Relaxed structures from a DFT study of these cases:
- a 2-atom Pt cluster on bare wurtzite ZnO(10-10)
- a single Pt adatom on bare wurtzite ZnO(10-10)
- a 3-atom Pt cluster on bare wurtzite ZnO(10-10)
- a 4-atom Pt cluster on bare wurtzite ZnO(10-10)
- a 5-atom Pt cluster on bare wurtzite ZnO(10-10)
- a 6-atom Pt cluster on bare wurtzite ZnO(10-10)

They can include metastable forms and reference structures, such as a clean host or a free molecule. Learned potentials proposed many of the starting structures, and made any amorphous part.

A slab (O64Pt5Zn64), relaxed in r2SCAN+rVV10 with the first 64 atoms held:
133
Lattice="12.9027 0 0 0 10.3924 0 0 0 27.8" pbc="T T F"
O 1.607 1.972 2
O 4.833 1.972 2
O 8.059 1.972 2
O 11.284 1.972 2
O 1.607 7.168 2
O 4.833 7.168 2
O 8.059 7.168 2
O 11.284 7.168 2
Zn 1.607 0.163 2.344
Zn 4.833 0.163 2.344
Zn 8.059 0.163 2.344
Zn 11.284 0.163 2.344
Zn 1.607 5.359 2.344
Zn 4.833 5.359 2.344
Zn 8.059 5.359 2.344
Zn 11.284 5.359 2.344
Zn 3.22 2.578 2.815
Zn 6.446 2.578 2.815
Zn 9.671 2.578 2.815
Zn 12.897 2.578 2.815
Zn 3.22 7.774 2.815
Zn 6.446 7.774 2.815
Zn 9.671 7.774 2.815
Zn 12.897 7.774 2.815
O 3.22 4.541 2.964
O 6.446 4.541 2.964
O 9.671 4.541 2.964
O 12.897 4.541 2.964
O 3.22 9.737 2.964
O 6.446 9.737 2.964
O 9.671 9.737 2.964
O 12.897 9.737 2.964
O 3.22 1.941 4.765
O 6.446 1.941 4.765
O 9.671 1.941 4.765
O 12.897 1.941 4.765
O 3.22 7.137 4.765
O 6.446 7.137 4.765
O 9.671 7.137 4.765
O 12.897 7.137 4.765
Zn 3.22 5.179 4.878
Zn 6.446 5.179 4.878
Zn 9.671 5.179 4.878
Zn 12.897 5.179 4.878
Zn 3.22 10.376 4.878
Zn 6.446 10.376 4.878
Zn 9.671 10.376 4.878
Zn 12.897 10.376 4.878
Zn 1.607 2.556 5.675
Zn 4.833 2.556 5.675
Zn 8.059 2.556 5.675
Zn 11.284 2.556 5.675
Zn 1.607 7.752 5.675
Zn 4.833 7.752 5.675
Zn 8.059 7.752 5.675
Zn 11.284 7.752 5.675
O 1.607 4.53 5.758
O 4.833 4.53 5.758
O 8.059 4.53 5.758
O 11.284 4.53 5.758
O 1.607 9.726 5.758
O 4.833 9.726 5.758
O 8.059 9.726 5.758
O 11.284 9.726 5.758
O 1.593 7.128 7.549
O 4.84 7.118 7.526
O 1.584 1.937 7.557
O 8.079 1.938 7.558
O 11.286 1.929 7.568
O 4.835 1.954 7.57
Zn 1.588 5.17 7.626
Zn 4.83 5.165 7.628
Zn 8.075 5.174 7.626
Zn 11.288 5.171 7.646
O 8.061 7.133 7.561
O 11.283 7.139 7.598
Zn 1.576 10.349 7.629
Zn 8.088 10.348 7.631
Zn 11.286 10.331 7.649
Zn 4.838 10.364 7.627
Zn 3.201 2.537 8.44
Zn 6.465 2.542 8.445
Zn 3.231 7.819 8.41
Zn 6.432 7.817 8.448
Zn 9.68 2.561 8.463
Zn 12.889 2.566 8.465
O 3.202 4.501 8.532
O 6.458 4.509 8.535
Zn 0.021 7.759 8.524
Zn 9.643 7.766 8.523
O 3.21 9.777 8.494
O 6.459 9.776 8.504
O 0 4.533 8.597
O 9.669 4.529 8.581
O 9.678 9.731 8.559
O 12.894 9.724 8.559
O 3.258 7.173 10.216
Zn 3.182 5.245 10.349
Zn 6.45 5.262 10.348
O 6.374 7.195 10.277
O 0.001 1.891 10.377
O 3.17 1.88 10.359
O 6.502 1.888 10.367
O 9.656 1.898 10.382
O 0.035 7.136 10.437
O 9.638 7.138 10.432
Zn 9.741 5.202 10.481
Zn 12.845 5.194 10.507
Zn 3.192 10.236 10.457
Zn 6.493 10.235 10.471
Zn 0.028 10.275 10.518
Zn 9.638 10.277 10.522
Zn 4.833 2.497 10.968
Zn 8.071 2.696 11.034
Zn 11.283 2.675 10.998
Zn 11.286 7.935 11.011
Zn 1.594 2.651 11.05
O 4.819 4.389 11.151
Zn 4.79 7.876 11.34
O 8.062 9.63 11.329
O 1.616 9.658 11.332
O 4.841 9.784 11.252
O 11.286 9.758 11.328
O 1.572 4.493 11.416
O 11.283 4.492 11.353
O 8.085 4.551 11.361
Zn 1.736 7.774 11.37
Zn 7.941 7.75 11.392
Pt 4.865 5.664 12.762
Pt 2.346 5.804 12.855
Pt 7.345 5.771 12.907
Pt 3.661 7.756 13.72
Pt 6.001 7.072 14.55

A slab (O64Pt5Zn64), relaxed in r2SCAN+rVV10 with the first 64 atoms held:
133
Lattice="12.9027 0 0 0 10.3924 0 0 0 27.8" pbc="T T F"
O 1.607 1.972 2
O 4.833 1.972 2
O 8.059 1.972 2
O 11.284 1.972 2
O 1.607 7.168 2
O 4.833 7.168 2
O 8.059 7.168 2
O 11.284 7.168 2
Zn 1.607 0.163 2.344
Zn 4.833 0.163 2.344
Zn 8.059 0.163 2.344
Zn 11.284 0.163 2.344
Zn 1.607 5.359 2.344
Zn 4.833 5.359 2.344
Zn 8.059 5.359 2.344
Zn 11.284 5.359 2.344
Zn 3.22 2.578 2.815
Zn 6.446 2.578 2.815
Zn 9.671 2.578 2.815
Zn 12.897 2.578 2.815
Zn 3.22 7.774 2.815
Zn 6.446 7.774 2.815
Zn 9.671 7.774 2.815
Zn 12.897 7.774 2.815
O 3.22 4.541 2.964
O 6.446 4.541 2.964
O 9.671 4.541 2.964
O 12.897 4.541 2.964
O 3.22 9.737 2.964
O 6.446 9.737 2.964
O 9.671 9.737 2.964
O 12.897 9.737 2.964
O 3.22 1.941 4.765
O 6.446 1.941 4.765
O 9.671 1.941 4.765
O 12.897 1.941 4.765
O 3.22 7.137 4.765
O 6.446 7.137 4.765
O 9.671 7.137 4.765
O 12.897 7.137 4.765
Zn 3.22 5.179 4.878
Zn 6.446 5.179 4.878
Zn 9.671 5.179 4.878
Zn 12.897 5.179 4.878
Zn 3.22 10.376 4.878
Zn 6.446 10.376 4.878
Zn 9.671 10.376 4.878
Zn 12.897 10.376 4.878
Zn 1.607 2.556 5.675
Zn 4.833 2.556 5.675
Zn 8.059 2.556 5.675
Zn 11.284 2.556 5.675
Zn 1.607 7.752 5.675
Zn 4.833 7.752 5.675
Zn 8.059 7.752 5.675
Zn 11.284 7.752 5.675
O 1.607 4.53 5.758
O 4.833 4.53 5.758
O 8.059 4.53 5.758
O 11.284 4.53 5.758
O 1.607 9.726 5.758
O 4.833 9.726 5.758
O 8.059 9.726 5.758
O 11.284 9.726 5.758
O 11.284 1.921 7.519
O 1.617 1.931 7.553
O 4.833 1.944 7.608
O 8.048 1.931 7.553
Zn 1.643 5.155 7.629
Zn 8.022 5.155 7.629
Zn 11.284 5.175 7.624
O 1.629 7.137 7.558
O 4.833 7.12 7.563
O 8.037 7.137 7.558
O 11.284 7.156 7.568
Zn 1.624 10.366 7.629
Zn 4.833 10.368 7.648
Zn 8.042 10.366 7.629
Zn 11.284 10.363 7.626
Zn 4.833 5.128 7.652
Zn 9.684 2.617 8.423
Zn 12.885 2.617 8.423
Zn 0.013 7.747 8.441
Zn 9.653 7.747 8.441
Zn 3.186 2.559 8.539
Zn 6.48 2.559 8.539
O 0.007 4.577 8.488
O 9.659 4.577 8.488
Zn 3.232 7.757 8.465
Zn 6.434 7.757 8.465
O 0.005 9.711 8.547
O 9.661 9.711 8.547
O 3.224 4.525 8.563
O 6.441 4.525 8.563
O 3.215 9.725 8.592
O 6.45 9.725 8.592
O 9.746 2.004 10.242
O 12.822 2.004 10.243
O 0.045 7.078 10.343
O 9.621 7.078 10.343
Zn 9.677 0.067 10.359
Zn 12.891 0.067 10.359
Zn 0.042 5.042 10.439
Zn 9.624 5.042 10.439
O 3.232 7.072 10.372
O 6.434 7.072 10.372
Zn 3.263 0.005 10.498
Zn 6.403 0.004 10.498
O 3.152 1.943 10.453
O 6.514 1.943 10.453
Zn 3.204 5.059 10.525
Zn 6.462 5.059 10.525
Zn 4.833 2.691 11.015
Zn 11.284 7.646 11
Zn 1.631 7.804 11.044
Zn 8.035 7.804 11.043
Zn 4.833 7.893 10.999
O 11.284 9.543 11.216
O 1.603 4.473 11.343
O 4.833 4.517 11.341
O 8.063 4.473 11.343
O 11.284 4.674 11.257
O 4.833 9.708 11.345
Zn 1.432 2.59 11.428
Zn 8.234 2.59 11.428
Zn 11.284 2.756 11.366
O 1.647 9.649 11.389
O 8.018 9.649 11.389
Pt 11.284 0.538 12.741
Pt 0.87 0.522 12.812
Pt 8.795 0.522 12.812
Pt 9.944 2.55 13.718
Pt 12.623 2.548 13.72

A slab (O64Pt5Zn64), relaxed in r2SCAN+rVV10 with the first 64 atoms held:
133
Lattice="12.9027 0 0 0 10.3924 0 0 0 27.8" pbc="T T F"
O 1.607 1.972 2
O 4.833 1.972 2
O 8.059 1.972 2
O 11.284 1.972 2
O 1.607 7.168 2
O 4.833 7.168 2
O 8.059 7.168 2
O 11.284 7.168 2
Zn 1.607 0.163 2.344
Zn 4.833 0.163 2.344
Zn 8.059 0.163 2.344
Zn 11.284 0.163 2.344
Zn 1.607 5.359 2.344
Zn 4.833 5.359 2.344
Zn 8.059 5.359 2.344
Zn 11.284 5.359 2.344
Zn 3.22 2.578 2.815
Zn 6.446 2.578 2.815
Zn 9.671 2.578 2.815
Zn 12.897 2.578 2.815
Zn 3.22 7.774 2.815
Zn 6.446 7.774 2.815
Zn 9.671 7.774 2.815
Zn 12.897 7.774 2.815
O 3.22 4.541 2.964
O 6.446 4.541 2.964
O 9.671 4.541 2.964
O 12.897 4.541 2.964
O 3.22 9.737 2.964
O 6.446 9.737 2.964
O 9.671 9.737 2.964
O 12.897 9.737 2.964
O 3.22 1.941 4.765
O 6.446 1.941 4.765
O 9.671 1.941 4.765
O 12.897 1.941 4.765
O 3.22 7.137 4.765
O 6.446 7.137 4.765
O 9.671 7.137 4.765
O 12.897 7.137 4.765
Zn 3.22 5.179 4.878
Zn 6.446 5.179 4.878
Zn 9.671 5.179 4.878
Zn 12.897 5.179 4.878
Zn 3.22 10.376 4.878
Zn 6.446 10.376 4.878
Zn 9.671 10.376 4.878
Zn 12.897 10.376 4.878
Zn 1.607 2.556 5.675
Zn 4.833 2.556 5.675
Zn 8.059 2.556 5.675
Zn 11.284 2.556 5.675
Zn 1.607 7.752 5.675
Zn 4.833 7.752 5.675
Zn 8.059 7.752 5.675
Zn 11.284 7.752 5.675
O 1.607 4.53 5.758
O 4.833 4.53 5.758
O 8.059 4.53 5.758
O 11.284 4.53 5.758
O 1.607 9.726 5.758
O 4.833 9.726 5.758
O 8.059 9.726 5.758
O 11.284 9.726 5.758
O 1.598 1.921 7.525
O 4.848 1.931 7.547
O 8.06 1.944 7.599
O 11.28 1.938 7.561
Zn 1.601 5.171 7.628
Zn 4.867 5.154 7.629
Zn 11.252 5.153 7.631
O 4.857 7.135 7.557
O 8.057 7.125 7.568
O 11.263 7.135 7.558
O 1.604 7.153 7.572
Zn 1.611 10.36 7.629
Zn 4.854 10.366 7.626
Zn 8.056 10.368 7.645
Zn 11.267 10.371 7.626
Zn 8.055 5.134 7.65
Zn 0.007 2.623 8.445
Zn 3.21 2.623 8.402
Zn 3.24 7.736 8.44
Zn 12.876 7.741 8.446
Zn 6.418 2.561 8.528
Zn 9.7 2.573 8.524
O 3.231 4.58 8.491
O 12.883 4.581 8.503
Zn 6.455 7.764 8.466
Zn 9.662 7.757 8.465
O 3.239 9.7 8.535
O 12.884 9.708 8.537
O 6.448 4.527 8.563
O 9.664 4.537 8.563
O 6.442 9.731 8.599
O 9.674 9.725 8.583
O 3.182 1.979 10.21
O 0.067 2.001 10.276
Zn 3.26 0.053 10.354
Zn 12.897 0.069 10.351
O 6.401 1.942 10.44
O 9.703 1.945 10.431
O 3.271 7.075 10.354
O 6.441 7.087 10.376
O 9.688 7.098 10.384
O 12.835 7.088 10.366
Zn 6.498 0.001 10.511
Zn 9.6 0.01 10.481
Zn 3.249 5.039 10.452
Zn 12.843 5.042 10.47
Zn 6.412 5.077 10.521
Zn 9.704 5.084 10.528
Zn 8.054 2.74 11.01
Zn 1.606 7.682 10.969
Zn 8.06 7.872 11.001
Zn 11.27 7.903 11.038
Zn 4.846 7.838 11.053
O 1.622 9.578 11.147
Zn 1.648 2.687 11.325
O 11.28 4.433 11.334
O 4.821 4.465 11.34
O 1.598 4.598 11.251
O 8.056 4.562 11.331
Zn 4.694 2.581 11.379
Zn 11.404 2.554 11.394
O 4.873 9.681 11.418
O 8.06 9.689 11.353
O 11.257 9.756 11.367
Pt 1.579 0.467 12.758
Pt 4.098 0.598 12.846
Pt 12.005 0.583 12.907
Pt 2.797 2.579 13.673
Pt 0.454 1.911 14.524

A slab (O64Pt5Zn64, net moment 2 μB), relaxed in r2SCAN+rVV10 with the first 64 atoms held:
133
Lattice="12.9027 0 0 0 10.3924 0 0 0 27.8" pbc="T T F"
O 1.607 1.972 2
O 4.833 1.972 2
O 8.059 1.972 2
O 11.284 1.972 2
O 1.607 7.168 2
O 4.833 7.168 2
O 8.059 7.168 2
O 11.284 7.168 2
Zn 1.607 0.163 2.344
Zn 4.833 0.163 2.344
Zn 8.059 0.163 2.344
Zn 11.284 0.163 2.344
Zn 1.607 5.359 2.344
Zn 4.833 5.359 2.344
Zn 8.059 5.359 2.344
Zn 11.284 5.359 2.344
Zn 3.22 2.578 2.815
Zn 6.446 2.578 2.815
Zn 9.671 2.578 2.815
Zn 12.897 2.578 2.815
Zn 3.22 7.774 2.815
Zn 6.446 7.774 2.815
Zn 9.671 7.774 2.815
Zn 12.897 7.774 2.815
O 3.22 4.541 2.964
O 6.446 4.541 2.964
O 9.671 4.541 2.964
O 12.897 4.541 2.964
O 3.22 9.737 2.964
O 6.446 9.737 2.964
O 9.671 9.737 2.964
O 12.897 9.737 2.964
O 3.22 1.941 4.765
O 6.446 1.941 4.765
O 9.671 1.941 4.765
O 12.897 1.941 4.765
O 3.22 7.137 4.765
O 6.446 7.137 4.765
O 9.671 7.137 4.765
O 12.897 7.137 4.765
Zn 3.22 5.179 4.878
Zn 6.446 5.179 4.878
Zn 9.671 5.179 4.878
Zn 12.897 5.179 4.878
Zn 3.22 10.376 4.878
Zn 6.446 10.376 4.878
Zn 9.671 10.376 4.878
Zn 12.897 10.376 4.878
Zn 1.607 2.556 5.675
Zn 4.833 2.556 5.675
Zn 8.059 2.556 5.675
Zn 11.284 2.556 5.675
Zn 1.607 7.752 5.675
Zn 4.833 7.752 5.675
Zn 8.059 7.752 5.675
Zn 11.284 7.752 5.675
O 1.607 4.53 5.758
O 4.833 4.53 5.758
O 8.059 4.53 5.758
O 11.284 4.53 5.758
O 1.607 9.726 5.758
O 4.833 9.726 5.758
O 8.059 9.726 5.758
O 11.284 9.726 5.758
O 1.61 1.928 7.546
O 4.849 1.926 7.549
O 11.267 1.913 7.541
O 1.609 7.14 7.529
O 4.854 7.136 7.549
O 11.258 7.126 7.547
O 8.06 1.922 7.562
Zn 1.607 5.183 7.62
Zn 4.85 5.174 7.628
Zn 11.264 5.161 7.638
O 8.059 7.136 7.604
Zn 4.841 10.344 7.64
Zn 1.594 10.355 7.624
Zn 8.062 5.161 7.652
Zn 8.067 10.327 7.656
Zn 11.281 10.332 7.652
Zn 3.224 2.565 8.413
Zn 12.889 2.565 8.409
Zn 3.227 7.796 8.416
Zn 12.884 7.778 8.414
Zn 6.453 2.548 8.459
Zn 9.672 2.558 8.456
O 0.001 4.519 8.506
O 3.225 4.523 8.524
Zn 9.694 7.747 8.544
Zn 6.428 7.773 8.525
O 6.434 4.521 8.585
O 9.67 4.526 8.586
O 0.015 9.736 8.583
O 6.44 9.737 8.562
O 9.678 9.713 8.566
O 3.199 9.759 8.561
O 12.883 7.028 10.202
O 3.199 7.058 10.202
O 12.799 1.95 10.27
O 3.313 1.995 10.3
O 6.461 1.887 10.378
O 9.663 1.869 10.358
Zn 3.196 5.094 10.395
Zn 12.849 5.073 10.411
O 6.396 7.162 10.434
Zn 3.267 10.372 10.443
Zn 6.513 5.223 10.473
Zn 9.683 5.188 10.545
O 9.742 7.147 10.469
Zn 6.414 10.272 10.53
Zn 9.699 10.274 10.531
Zn 12.84 10.358 10.487
Zn 4.891 2.697 11.028
Zn 8.078 2.708 10.982
Zn 11.235 2.738 10.987
Zn 8.068 7.906 11.023
Zn 1.585 2.293 11.18
Zn 1.582 7.471 11.166
O 1.571 4.239 11.302
O 8.06 4.521 11.328
O 4.785 9.66 11.312
O 8.054 9.733 11.331
O 11.314 9.658 11.326
O 4.883 4.544 11.398
O 11.292 4.54 11.37
Zn 4.673 7.776 11.371
Zn 11.443 7.771 11.35
O 1.606 0.295 11.537
Pt 1.991 9.187 12.835
Pt 1.691 5.565 12.869
Pt 4.188 5.817 12.9
Pt 0.143 7.5 13.403
Pt 2.787 7.319 14.336

A slab (O64Pt5Zn64), relaxed in PBEsol with the first 64 atoms held:
133
Lattice="12.9027 0 0 0 10.3924 0 0 0 27.8" pbc="T T F"
O 1.607 1.972 2
O 4.833 1.972 2
O 8.059 1.972 2
O 11.284 1.972 2
O 1.607 7.168 2
O 4.833 7.168 2
O 8.059 7.168 2
O 11.284 7.168 2
Zn 1.607 0.163 2.344
Zn 4.833 0.163 2.344
Zn 8.059 0.163 2.344
Zn 11.284 0.163 2.344
Zn 1.607 5.359 2.344
Zn 4.833 5.359 2.344
Zn 8.059 5.359 2.344
Zn 11.284 5.359 2.344
Zn 3.22 2.578 2.815
Zn 6.446 2.578 2.815
Zn 9.671 2.578 2.815
Zn 12.897 2.578 2.815
Zn 3.22 7.774 2.815
Zn 6.446 7.774 2.815
Zn 9.671 7.774 2.815
Zn 12.897 7.774 2.815
O 3.22 4.541 2.964
O 6.446 4.541 2.964
O 9.671 4.541 2.964
O 12.897 4.541 2.964
O 3.22 9.737 2.964
O 6.446 9.737 2.964
O 9.671 9.737 2.964
O 12.897 9.737 2.964
O 3.22 1.941 4.765
O 6.446 1.941 4.765
O 9.671 1.941 4.765
O 12.897 1.941 4.765
O 3.22 7.137 4.765
O 6.446 7.137 4.765
O 9.671 7.137 4.765
O 12.897 7.137 4.765
Zn 3.22 5.179 4.878
Zn 6.446 5.179 4.878
Zn 9.671 5.179 4.878
Zn 12.897 5.179 4.878
Zn 3.22 10.376 4.878
Zn 6.446 10.376 4.878
Zn 9.671 10.376 4.878
Zn 12.897 10.376 4.878
Zn 1.607 2.556 5.675
Zn 4.833 2.556 5.675
Zn 8.059 2.556 5.675
Zn 11.284 2.556 5.675
Zn 1.607 7.752 5.675
Zn 4.833 7.752 5.675
Zn 8.059 7.752 5.675
Zn 11.284 7.752 5.675
O 1.607 4.53 5.758
O 4.833 4.53 5.758
O 8.059 4.53 5.758
O 11.284 4.53 5.758
O 1.607 9.726 5.758
O 4.833 9.726 5.758
O 8.059 9.726 5.758
O 11.284 9.726 5.758
O 11.284 1.921 7.524
O 1.617 1.933 7.559
O 4.833 1.945 7.614
O 8.049 1.933 7.559
Zn 1.642 5.153 7.633
Zn 8.023 5.153 7.633
Zn 11.284 5.175 7.627
O 1.627 7.137 7.563
O 4.833 7.119 7.568
O 8.038 7.137 7.563
O 11.284 7.158 7.575
Zn 1.624 10.367 7.632
Zn 8.042 10.367 7.633
Zn 11.284 10.362 7.631
Zn 4.833 5.126 7.656
Zn 4.833 10.368 7.652
Zn 9.684 2.617 8.434
Zn 12.884 2.617 8.434
O 0.006 4.578 8.499
O 9.66 4.578 8.499
Zn 0.014 7.747 8.452
Zn 9.652 7.747 8.452
Zn 3.232 7.756 8.473
Zn 6.434 7.756 8.473
Zn 3.186 2.558 8.551
Zn 6.48 2.558 8.551
O 3.223 4.526 8.573
O 6.442 4.526 8.573
O 0.006 9.714 8.564
O 3.214 9.726 8.603
O 6.451 9.726 8.603
O 9.659 9.714 8.564
O 9.751 2.01 10.257
O 12.817 2.01 10.257
Zn 9.678 0.077 10.374
Zn 12.89 0.076 10.373
O 0.049 7.072 10.359
O 3.23 7.065 10.383
O 6.435 7.064 10.383
O 9.617 7.072 10.36
Zn 3.274 0.01 10.508
Zn 6.392 0.01 10.508
O 3.147 1.945 10.471
O 6.518 1.945 10.471
Zn 0.041 5.031 10.454
Zn 9.624 5.031 10.454
Zn 3.202 5.051 10.541
Zn 6.463 5.051 10.541
Zn 4.833 2.702 11.009
Zn 11.284 7.64 11.003
Zn 1.632 7.811 11.049
Zn 8.033 7.811 11.05
Zn 4.833 7.9 10.992
O 11.284 9.537 11.232
O 11.284 4.681 11.283
Zn 11.284 2.76 11.402
O 1.603 4.474 11.366
O 4.833 4.523 11.364
O 8.063 4.474 11.366
O 1.671 9.649 11.432
O 7.994 9.649 11.432
O 4.833 9.707 11.37
Zn 1.419 2.592 11.457
Zn 8.247 2.592 11.457
Pt 11.284 0.52 12.75
Pt 0.86 0.506 12.814
Pt 8.806 0.506 12.814
Pt 9.945 2.524 13.73
Pt 12.623 2.524 13.73

A slab (O64Pt5Zn64), relaxed in rev-vdW-DF2 with the first 64 atoms held:
133
Lattice="12.9027 0 0 0 10.3924 0 0 0 27.8" pbc="T T F"
O 1.607 1.972 2
O 4.833 1.972 2
O 8.059 1.972 2
O 11.284 1.972 2
O 1.607 7.168 2
O 4.833 7.168 2
O 8.059 7.168 2
O 11.284 7.168 2
Zn 1.607 0.163 2.344
Zn 4.833 0.163 2.344
Zn 8.059 0.163 2.344
Zn 11.284 0.163 2.344
Zn 1.607 5.359 2.344
Zn 4.833 5.359 2.344
Zn 8.059 5.359 2.344
Zn 11.284 5.359 2.344
Zn 3.22 2.578 2.815
Zn 6.446 2.578 2.815
Zn 9.671 2.578 2.815
Zn 12.897 2.578 2.815
Zn 3.22 7.774 2.815
Zn 6.446 7.774 2.815
Zn 9.671 7.774 2.815
Zn 12.897 7.774 2.815
O 3.22 4.541 2.964
O 6.446 4.541 2.964
O 9.671 4.541 2.964
O 12.897 4.541 2.964
O 3.22 9.737 2.964
O 6.446 9.737 2.964
O 9.671 9.737 2.964
O 12.897 9.737 2.964
O 3.22 1.941 4.765
O 6.446 1.941 4.765
O 9.671 1.941 4.765
O 12.897 1.941 4.765
O 3.22 7.137 4.765
O 6.446 7.137 4.765
O 9.671 7.137 4.765
O 12.897 7.137 4.765
Zn 3.22 5.179 4.878
Zn 6.446 5.179 4.878
Zn 9.671 5.179 4.878
Zn 12.897 5.179 4.878
Zn 3.22 10.376 4.878
Zn 6.446 10.376 4.878
Zn 9.671 10.376 4.878
Zn 12.897 10.376 4.878
Zn 1.607 2.556 5.675
Zn 4.833 2.556 5.675
Zn 8.059 2.556 5.675
Zn 11.284 2.556 5.675
Zn 1.607 7.752 5.675
Zn 4.833 7.752 5.675
Zn 8.059 7.752 5.675
Zn 11.284 7.752 5.675
O 1.607 4.53 5.758
O 4.833 4.53 5.758
O 8.059 4.53 5.758
O 11.284 4.53 5.758
O 1.607 9.726 5.758
O 4.833 9.726 5.758
O 8.059 9.726 5.758
O 11.284 9.726 5.758
O 1.614 1.936 7.582
O 4.833 1.947 7.634
O 8.051 1.936 7.582
O 11.284 1.927 7.55
Zn 11.284 5.163 7.65
O 1.627 7.139 7.584
O 4.833 7.123 7.59
O 8.039 7.139 7.584
O 11.284 7.157 7.593
Zn 1.641 5.144 7.656
Zn 4.833 5.12 7.679
Zn 8.024 5.144 7.656
Zn 1.624 10.358 7.657
Zn 4.833 10.36 7.676
Zn 8.042 10.358 7.657
Zn 11.284 10.356 7.653
Zn 9.684 2.595 8.508
Zn 12.884 2.595 8.508
Zn 0.011 7.738 8.507
Zn 3.23 7.745 8.53
Zn 6.435 7.745 8.53
Zn 9.655 7.738 8.507
Zn 3.187 2.549 8.603
Zn 6.479 2.549 8.604
O 3.224 4.53 8.631
O 6.442 4.53 8.631
O 0.005 4.572 8.554
O 9.66 4.572 8.554
O 0.004 9.718 8.616
O 9.662 9.718 8.616
O 3.215 9.728 8.659
O 6.45 9.728 8.659
O 9.746 2.005 10.355
O 12.822 2.005 10.356
O 0.044 7.08 10.428
O 9.621 7.08 10.428
Zn 9.675 0.058 10.452
Zn 12.893 0.059 10.452
O 3.148 1.946 10.541
O 6.518 1.946 10.541
Zn 0.038 5.029 10.518
Zn 9.627 5.029 10.518
O 3.233 7.074 10.459
O 6.432 7.074 10.46
Zn 3.207 5.05 10.615
Zn 6.459 5.05 10.615
Zn 3.268 10.39 10.582
Zn 6.398 10.39 10.582
Zn 11.284 7.622 11.15
Zn 4.833 7.89 11.142
Zn 4.833 2.687 11.153
Zn 1.629 7.784 11.19
Zn 8.037 7.784 11.19
O 11.284 9.542 11.347
O 11.284 4.689 11.393
Zn 11.284 2.756 11.527
O 1.6 4.492 11.473
O 4.833 4.525 11.484
O 8.066 4.492 11.473
O 1.646 9.651 11.52
O 4.833 9.718 11.487
O 8.02 9.651 11.52
Zn 1.434 2.595 11.574
Zn 8.232 2.595 11.574
Pt 11.284 0.515 12.898
Pt 0.881 0.509 12.968
Pt 8.784 0.508 12.968
Pt 9.935 2.538 13.905
Pt 12.633 2.537 13.907

A slab (O64Pt5Zn64), relaxed in PBEsol with the first 64 atoms held:
133
Lattice="12.9027 0 0 0 10.3924 0 0 0 27.8" pbc="T T F"
O 1.607 1.972 2
O 4.833 1.972 2
O 8.059 1.972 2
O 11.284 1.972 2
O 1.607 7.168 2
O 4.833 7.168 2
O 8.059 7.168 2
O 11.284 7.168 2
Zn 1.607 0.163 2.344
Zn 4.833 0.163 2.344
Zn 8.059 0.163 2.344
Zn 11.284 0.163 2.344
Zn 1.607 5.359 2.344
Zn 4.833 5.359 2.344
Zn 8.059 5.359 2.344
Zn 11.284 5.359 2.344
Zn 3.22 2.578 2.815
Zn 6.446 2.578 2.815
Zn 9.671 2.578 2.815
Zn 12.897 2.578 2.815
Zn 3.22 7.774 2.815
Zn 6.446 7.774 2.815
Zn 9.671 7.774 2.815
Zn 12.897 7.774 2.815
O 3.22 4.541 2.964
O 6.446 4.541 2.964
O 9.671 4.541 2.964
O 12.897 4.541 2.964
O 3.22 9.737 2.964
O 6.446 9.737 2.964
O 9.671 9.737 2.964
O 12.897 9.737 2.964
O 3.22 1.941 4.765
O 6.446 1.941 4.765
O 9.671 1.941 4.765
O 12.897 1.941 4.765
O 3.22 7.137 4.765
O 6.446 7.137 4.765
O 9.671 7.137 4.765
O 12.897 7.137 4.765
Zn 3.22 5.179 4.878
Zn 6.446 5.179 4.878
Zn 9.671 5.179 4.878
Zn 12.897 5.179 4.878
Zn 3.22 10.376 4.878
Zn 6.446 10.376 4.878
Zn 9.671 10.376 4.878
Zn 12.897 10.376 4.878
Zn 1.607 2.556 5.675
Zn 4.833 2.556 5.675
Zn 8.059 2.556 5.675
Zn 11.284 2.556 5.675
Zn 1.607 7.752 5.675
Zn 4.833 7.752 5.675
Zn 8.059 7.752 5.675
Zn 11.284 7.752 5.675
O 1.607 4.53 5.758
O 4.833 4.53 5.758
O 8.059 4.53 5.758
O 11.284 4.53 5.758
O 1.607 9.726 5.758
O 4.833 9.726 5.758
O 8.059 9.726 5.758
O 11.284 9.726 5.758
O 1.6 1.92 7.526
O 4.85 1.931 7.551
O 8.058 1.944 7.605
O 11.279 1.939 7.564
Zn 1.601 5.172 7.631
Zn 4.867 5.153 7.633
Zn 11.251 5.153 7.635
O 4.857 7.135 7.561
O 8.058 7.124 7.572
O 11.264 7.136 7.562
O 1.603 7.155 7.578
Zn 1.61 10.357 7.635
Zn 4.855 10.366 7.631
Zn 11.268 10.371 7.631
Zn 8.054 5.132 7.656
Zn 8.057 10.367 7.65
Zn 0.009 2.621 8.45
Zn 3.211 2.62 8.41
Zn 6.416 2.56 8.542
Zn 9.7 2.571 8.535
O 3.231 4.579 8.498
O 12.883 4.581 8.51
Zn 3.241 7.737 8.45
Zn 12.874 7.744 8.459
Zn 6.455 7.761 8.477
Zn 9.662 7.755 8.476
O 3.241 9.702 8.548
O 6.447 4.527 8.577
O 9.664 4.537 8.573
O 6.443 9.73 8.609
O 9.676 9.726 8.596
O 12.882 9.713 8.557
O 3.179 1.984 10.22
O 0.076 2.007 10.283
Zn 0.003 0.074 10.376
Zn 3.252 0.06 10.367
O 9.71 1.944 10.447
O 3.276 7.061 10.365
O 6.442 7.075 10.389
O 9.686 7.09 10.398
O 12.826 7.079 10.38
Zn 6.507 0.008 10.518
Zn 9.598 0.011 10.495
O 6.39 1.945 10.459
Zn 3.251 5.023 10.462
Zn 12.84 5.031 10.481
Zn 6.412 5.065 10.543
Zn 9.701 5.075 10.545
Zn 8.053 2.741 11.004
Zn 1.605 7.656 10.973
Zn 8.057 7.885 10.995
Zn 4.846 7.836 11.058
Zn 11.266 7.903 11.051
O 1.627 9.552 11.166
O 1.597 4.614 11.271
Zn 4.673 2.58 11.418
Zn 11.418 2.559 11.411
Zn 1.644 2.696 11.361
O 11.278 4.437 11.359
O 4.818 4.464 11.371
O 8.055 4.559 11.357
O 4.897 9.672 11.449
O 8.061 9.694 11.376
O 11.24 9.75 11.418
Pt 1.597 0.46 12.753
Pt 4.093 0.561 12.837
Pt 12.043 0.578 12.889
Pt 2.855 2.585 13.642
Pt 0.461 2.016 14.424
